Relaxed structures from a DFT study of the aqueous cleavage of the Ge-H bond of GeH(SiH3)2-H (a cluster model of SiGe) by F⁻; 3 further explicit waters

They can include metastable forms and fragments. Learned potentials proposed many of the starting structures.

The reactants' complex (1 F, 1 Ge, 14 H, 3 O and 2 Si atoms, charge -1, singlet), relaxed in B3LYP-D4 in a continuum of water:
21
pbc="F F F"
Si -1.119 -2.24 -0.07
Ge 0.944 -1.35 0.746
Si 2.274 -0.448 -1.024
H 0.683 -0.28 1.827
F -1.039 2.151 0.01
O -1.465 1.409 -2.427
O -2.207 0.794 1.884
O 1.326 2.608 0.962
H -0.837 -3.417 -0.934
H -1.846 -1.231 -0.882
H -1.997 -2.678 1.046
H 1.736 -2.493 1.424
H 1.516 0.573 -1.789
H 3.518 0.172 -0.497
H 2.655 -1.543 -1.956
H -1.538 0.444 -2.397
H -1.295 1.678 -1.479
H -1.755 1.309 1.158
H -1.494 0.284 2.295
H 0.419 2.422 0.588
H 1.52 1.836 1.514

The products' complex (1 F, 1 Ge, 14 H, 3 O and 2 Si atoms, charge -1, singlet), relaxed in B3LYP-D4 in a continuum of water:
21
pbc="F F F"
Si 1.24 -2.06 -0.401
Ge -0.223 -0.59 0.774
Si -0.261 1.712 0.154
H -0.955 -0.358 -2.653
F 1.845 0.116 1.532
O 3.717 1.208 0.159
O -3.859 0.361 1.371
O -1.974 -1.202 0.237
H 2.069 -2.851 0.547
H 0.489 -3.022 -1.256
H 2.146 -1.284 -1.286
H -0.459 -0.897 2.263
H 0.844 2.009 -0.794
H -0.101 2.586 1.347
H -1.541 2.087 -0.511
H 2.973 0.782 0.68
H 3.278 1.619 -0.599
H -3.733 1.239 0.983
H -3.171 -0.209 0.929
H -0.25 -0.087 -2.751
H -2.075 -1.158 -0.726

An intermediate (1 F, 1 Ge, 14 H, 3 O and 2 Si atoms, charge -1, singlet), relaxed in B3LYP-D4 in a continuum of water:
21
pbc="F F F"
Si -1.829 0.864 -2.405
Ge -0.889 0.182 -0.311
Si 0.49 1.763 0.844
H 1.137 -1.388 2.243
F -2.392 0.261 0.825
O -1.265 -1.154 3.075
O 2.531 -1.468 0.231
O 1.256 -0.082 -1.717
H -1.186 2.128 -2.846
H -3.291 1.089 -2.264
H -1.595 -0.18 -3.436
H -0.629 -1.321 -0.154
H 0.032 1.897 2.25
H 0.319 3.077 0.167
H 1.925 1.401 0.813
H -1.737 -0.674 2.369
H -0.324 -1.236 2.733
H 2.631 -2.413 0.035
H 1.943 -1.442 1.073
H 1.768 -0.628 -1.059
H 1.106 -0.677 -2.468

A reactant or product on its own (1 Ge, 8 H and 2 Si atoms, singlet), relaxed in B3LYP-D4 in a continuum of water:
11
pbc="F F F"
Si -1.481 -1.152 -0.72
Ge -0.502 0.791 0.27
Si 1.864 0.55 0.514
H -1.223 -2.344 0.131
H -2.951 -0.991 -0.875
H -0.888 -1.396 -2.061
H -0.806 2.025 -0.609
H -1.141 1.042 1.655
H 2.465 1.764 1.126
H 2.17 -0.618 1.382
H 2.494 0.328 -0.813
